Relaxed structures: Fm-3m Al(100) on P63mc AlN(10-10)

14 cells of Al(100) on 7 of AlN(10-10), with [010] along [2-423]; the film is strained by +2.4% and −4.8% in the plane and +1.6% along its normal. The learned potential PET-MAD placed the film on the substrate, for up to three pairs of terminations. DFT then relaxed up to 6 Å on each side of the interface, with the rest of the substrate held and the rest of the film rigid, and the same atoms of each slab alone.

The interface (Al182N98), relaxed in r2SCAN+rVV10:
280
Lattice="-6.2031 4.9718 0 -9.3047 -9.9436 0 0 0 43.2" pbc="T T F"
N -12.408 -6.856 6.821
N -9.306 -6.856 6.821
N -12.408 -1.884 6.821
N -9.306 -1.884 6.821
N -6.205 -1.884 6.821
N -3.103 -1.884 6.821
N -6.205 3.088 6.821
Al -12.409 -5.106 7.017
Al -9.308 -5.106 7.017
Al -6.206 -5.106 7.017
Al -9.308 -0.134 7.017
Al -6.206 -0.134 7.017
Al -3.104 -0.134 7.017
Al -6.206 4.838 7.017
Al -10.856 -7.439 7.587
Al -7.755 -7.439 7.587
Al -10.856 -2.468 7.587
Al -7.755 -2.468 7.587
Al -4.653 -2.468 7.587
Al -7.755 2.504 7.587
Al -4.653 2.504 7.587
N -13.96 -4.367 7.65
N -10.858 -4.367 7.65
N -7.757 -4.367 7.65
N -4.655 -4.367 7.65
N -7.757 0.605 7.65
N -4.655 0.605 7.65
N -1.553 0.605 7.65
N -10.857 -6.879 9.46
N -7.755 -6.879 9.46
Al -13.958 -4.994 9.496
Al -10.857 -4.994 9.496
Al -7.755 -4.994 9.496
N -10.857 -1.907 9.46
N -7.755 -1.907 9.46
N -4.654 -1.907 9.46
Al -10.857 -0.023 9.496
Al -7.755 -0.023 9.496
Al -4.654 -0.023 9.496
Al -1.552 -0.023 9.496
N -7.755 3.065 9.46
N -4.654 3.065 9.46
N -9.306 -9.357 10.347
Al -12.407 -7.454 10.343
Al -9.306 -7.454 10.343
N -12.408 -4.386 10.347
N -9.306 -4.386 10.347
N -6.205 -4.386 10.347
Al -12.407 -2.482 10.343
Al -9.306 -2.482 10.343
Al -6.204 -2.482 10.343
Al -3.103 -2.482 10.343
N -9.306 0.586 10.347
N -6.205 0.586 10.347
N -3.103 0.586 10.347
Al -6.204 2.489 10.343
N -12.406 -6.878 12.141
N -9.305 -6.878 12.141
Al -12.406 -4.98 12.141
Al -9.305 -4.98 12.141
Al -6.203 -4.98 12.141
N -12.406 -1.906 12.141
N -9.305 -1.906 12.141
N -6.203 -1.906 12.141
N -3.102 -1.906 12.141
Al -9.305 -0.008 12.141
Al -6.203 -0.008 12.141
Al -3.102 -0.008 12.141
N -6.203 3.066 12.141
Al -6.203 4.963 12.141
Al -10.856 -7.466 13.036
Al -7.754 -7.466 13.036
N -13.957 -4.392 13.036
N -10.856 -4.392 13.036
N -7.754 -4.392 13.036
N -4.652 -4.392 13.036
Al -10.856 -2.494 13.036
Al -7.754 -2.494 13.036
Al -4.652 -2.494 13.036
N -7.754 0.58 13.036
N -4.652 0.58 13.036
N -1.551 0.58 13.036
Al -7.754 2.477 13.036
Al -4.652 2.477 13.036
N -10.856 -6.878 14.827
N -7.754 -6.878 14.827
Al -13.957 -4.98 14.827
Al -10.855 -4.98 14.827
Al -7.754 -4.98 14.827
N -10.856 -1.906 14.827
N -7.754 -1.906 14.827
N -4.652 -1.906 14.827
Al -10.856 -0.008 14.827
Al -7.754 -0.008 14.827
Al -4.652 -0.008 14.827
Al -1.551 -0.008 14.827
N -7.754 3.066 14.827
N -4.652 3.066 14.827
N -9.305 -9.364 15.722
Al -9.305 -7.466 15.722
N -12.406 -4.392 15.722
N -9.305 -4.392 15.722
N -6.203 -4.392 15.722
Al -12.406 -2.494 15.722
Al -9.305 -2.494 15.722
Al -6.203 -2.494 15.722
Al -3.102 -2.494 15.722
N -9.305 0.58 15.722
N -6.203 0.58 15.722
N -3.102 0.58 15.722
Al -6.203 2.477 15.722
Al -3.102 2.477 15.722
N -12.406 -6.878 17.513
N -9.305 -6.878 17.513
Al -12.406 -4.98 17.513
Al -9.305 -4.98 17.513
Al -6.203 -4.98 17.513
N -12.406 -1.906 17.513
N -9.305 -1.906 17.513
N -6.203 -1.906 17.513
N -3.102 -1.906 17.513
Al -9.305 -0.008 17.513
Al -6.203 -0.008 17.513
Al -3.102 -0.008 17.513
N -6.203 3.066 17.513
Al -6.203 4.963 17.513
Al -10.856 -7.466 18.408
Al -7.754 -7.466 18.408
N -13.957 -4.392 18.408
N -10.856 -4.392 18.408
N -7.754 -4.392 18.408
N -4.652 -4.392 18.408
Al -10.856 -2.494 18.408
Al -7.754 -2.494 18.408
Al -4.652 -2.494 18.408
N -7.754 0.58 18.408
N -4.652 0.58 18.408
N -1.551 0.58 18.408
Al -7.754 2.477 18.408
Al -4.652 2.477 18.408
N -10.855 -6.874 20.194
N -7.75 -6.874 20.196
Al -13.957 -4.978 20.202
Al -10.851 -4.976 20.202
Al -7.75 -4.976 20.204
N -10.851 -1.904 20.2
N -7.753 -1.905 20.202
N -4.655 -1.906 20.202
Al -10.854 -0.005 20.205
Al -7.756 -0.007 20.206
Al -4.656 -0.008 20.205
Al -1.555 -0.007 20.202
N -7.758 3.066 20.2
N -4.653 3.068 20.197
N -9.307 -9.357 21.089
Al -9.303 -7.465 21.081
N -12.403 -4.386 21.092
N -9.3 -4.388 21.099
N -6.2 -4.391 21.105
Al -12.403 -2.493 21.089
Al -9.302 -2.494 21.098
Al -6.204 -2.494 21.102
Al -3.105 -2.494 21.098
N -9.305 0.581 21.105
N -6.207 0.583 21.101
N -3.106 0.584 21.097
Al -6.205 2.477 21.086
Al -3.1 2.477 21.082
N -12.403 -6.856 22.865
N -9.298 -6.863 22.865
Al -12.396 -4.973 22.886
Al -9.287 -4.978 22.896
Al -6.188 -4.981 22.905
N -12.399 -1.901 22.882
N -9.302 -1.902 22.896
N -6.206 -1.891 22.896
N -3.107 -1.877 22.887
Al -9.305 -0.009 22.908
Al -6.215 0 22.907
Al -3.117 0.012 22.902
Al -0.012 0.01 22.887
N -6.206 3.096 22.871
N -13.953 -4.372 23.739
Al -7.752 -7.452 23.789
Al -10.852 -7.434 23.781
N -10.842 -4.398 23.768
N -7.736 -4.392 23.777
N -4.645 -4.372 23.774
Al -10.851 -2.506 23.803
Al -7.75 -2.501 23.82
Al -4.651 -2.482 23.809
N -7.765 0.61 23.765
N -4.672 0.623 23.758
N -1.561 0.62 23.753
Al -7.755 2.499 23.784
Al -4.654 2.512 23.774
Al -13.994 -4.673 25.605
Al -7.692 -4.76 25.671
Al -10.808 -4.746 25.655
Al -4.627 -4.637 25.683
Al -7.778 0.426 25.683
Al -1.614 0.443 25.656
Al -4.69 0.476 25.675
Al -9.178 -7.103 26.15
Al -12.534 -7.02 26.154
Al -12.064 -2.172 26.226
Al -3.28 -1.926 26.248
Al -6.498 3.02 26.19
Al -9.088 -2.159 26.272
Al -6.187 -2.016 26.267
Al -9.133 -9.548 28.004
Al -12.651 -4.404 27.996
Al -7.386 -3.604 28.249
Al -10.054 -3.923 28.252
Al -4.664 -3.304 28.266
Al -10.494 -1.04 28.303
Al -7.763 -0.761 28.293
Al -5.061 -0.457 28.296
Al -2.419 -0.095 28.276
Al -8.129 1.955 28.294
Al -6.995 -6.347 28.414
Al -5.441 2.311 28.434
Al -9.595 -6.733 28.632
Al -12.162 -7.199 28.66
Al -11.554 -2.71 30.347
Al -7.096 3.654 30.34
Al -10.611 -8.514 30.442
Al -7.972 -8.098 30.363
Al -13.784 -5.846 30.367
Al -8.452 -5.12 30.443
Al -5.784 -4.822 30.376
Al -8.892 -2.354 30.365
Al -6.221 -2.028 30.364
Al -3.548 -1.689 30.366
Al -9.322 0.468 30.356
Al -6.655 0.786 30.391
Al -11.134 -5.446 30.451
Al -3.985 1.096 30.458
Al -9.099 -9.647 32.493
Al -12.2 -7.161 32.493
Al -9.542 -6.806 32.493
Al -6.884 -6.45 32.493
Al -12.643 -4.32 32.493
Al -9.985 -3.965 32.493
Al -7.327 -3.609 32.493
Al -4.668 -3.254 32.493
Al -10.428 -1.124 32.493
Al -7.77 -0.768 32.493
Al -5.111 -0.413 32.493
Al -2.453 -0.058 32.493
Al -8.213 2.073 32.493
Al -5.554 2.428 32.493
Al -10.653 -8.402 34.529
Al -7.995 -8.047 34.529
Al -13.755 -5.917 34.529
Al -11.096 -5.561 34.529
Al -8.438 -5.206 34.529
Al -5.779 -4.851 34.529
Al -11.54 -2.72 34.529
Al -8.881 -2.365 34.529
Al -6.223 -2.01 34.529
Al -3.564 -1.655 34.529
Al -9.324 0.476 34.529
Al -6.666 0.831 34.529
Al -4.007 1.186 34.529
Al -7.109 3.672 34.529
Al -9.102 -9.648 36.578
Al -12.203 -7.162 36.578
Al -9.545 -6.807 36.578
Al -6.886 -6.452 36.578
Al -12.647 -4.321 36.578
Al -9.988 -3.966 36.578
Al -7.33 -3.611 36.578
Al -4.671 -3.256 36.578
Al -10.431 -1.125 36.578
Al -7.773 -0.77 36.578
Al -5.114 -0.415 36.578
Al -2.456 -0.06 36.578
Al -8.216 2.071 36.578
Al -5.557 2.426 36.578

The strained slab of Fm-3m Al(100) alone (Al84), relaxed in r2SCAN+rVV10:
84
Lattice="-6.2031 4.9718 0 -9.3047 -9.9436 0 0 0 24" pbc="T T F"
Al -10.648 -8.383 6.777
Al -7.99 -8.027 6.777
Al -13.75 -5.896 6.777
Al -11.091 -5.542 6.777
Al -8.433 -5.186 6.777
Al -5.774 -4.832 6.777
Al -11.534 -2.701 6.777
Al -8.876 -2.345 6.777
Al -6.217 -1.991 6.777
Al -3.559 -1.634 6.777
Al -9.319 0.496 6.777
Al -6.66 0.85 6.777
Al -4.002 1.207 6.777
Al -7.103 3.691 6.777
Al -9.097 -9.626 8.861
Al -12.199 -7.14 8.861
Al -9.54 -6.785 8.861
Al -6.882 -6.429 8.861
Al -12.642 -4.299 8.861
Al -9.983 -3.944 8.861
Al -7.325 -3.588 8.861
Al -4.666 -3.233 8.861
Al -10.426 -1.103 8.861
Al -7.768 -0.747 8.861
Al -5.109 -0.392 8.861
Al -2.451 -0.037 8.861
Al -8.211 2.094 8.861
Al -5.552 2.449 8.861
Al -10.647 -8.383 10.93
Al -7.988 -8.028 10.93
Al -13.748 -5.897 10.93
Al -11.09 -5.542 10.93
Al -8.431 -5.187 10.93
Al -5.773 -4.832 10.93
Al -11.533 -2.701 10.93
Al -8.874 -2.346 10.93
Al -6.216 -1.991 10.93
Al -3.558 -1.636 10.93
Al -9.318 0.495 10.93
Al -6.659 0.85 10.93
Al -4.001 1.205 10.93
Al -7.102 3.692 10.93
Al -9.095 -9.626 13.016
Al -12.197 -7.14 13.016
Al -9.538 -6.785 13.016
Al -6.88 -6.43 13.016
Al -12.64 -4.299 13.016
Al -9.981 -3.944 13.016
Al -7.323 -3.589 13.016
Al -4.664 -3.234 13.016
Al -10.424 -1.103 13.016
Al -7.766 -0.748 13.016
Al -5.107 -0.393 13.016
Al -2.449 -0.038 13.016
Al -8.209 2.093 13.016
Al -5.55 2.448 13.016
Al -10.649 -8.382 15.052
Al -7.991 -8.027 15.052
Al -13.751 -5.896 15.052
Al -11.093 -5.541 15.052
Al -8.434 -5.186 15.052
Al -5.776 -4.831 15.052
Al -11.536 -2.7 15.052
Al -8.877 -2.345 15.052
Al -6.219 -1.99 15.052
Al -3.56 -1.635 15.052
Al -9.32 0.496 15.052
Al -6.662 0.851 15.052
Al -4.003 1.206 15.052
Al -7.105 3.692 15.052
Al -9.098 -9.628 17.101
Al -12.2 -7.142 17.101
Al -9.541 -6.787 17.101
Al -6.883 -6.432 17.101
Al -12.643 -4.301 17.101
Al -9.984 -3.946 17.101
Al -7.326 -3.591 17.101
Al -4.667 -3.235 17.101
Al -10.427 -1.105 17.101
Al -7.769 -0.75 17.101
Al -5.11 -0.394 17.101
Al -2.452 -0.039 17.101
Al -8.212 2.092 17.101
Al -5.553 2.447 17.101
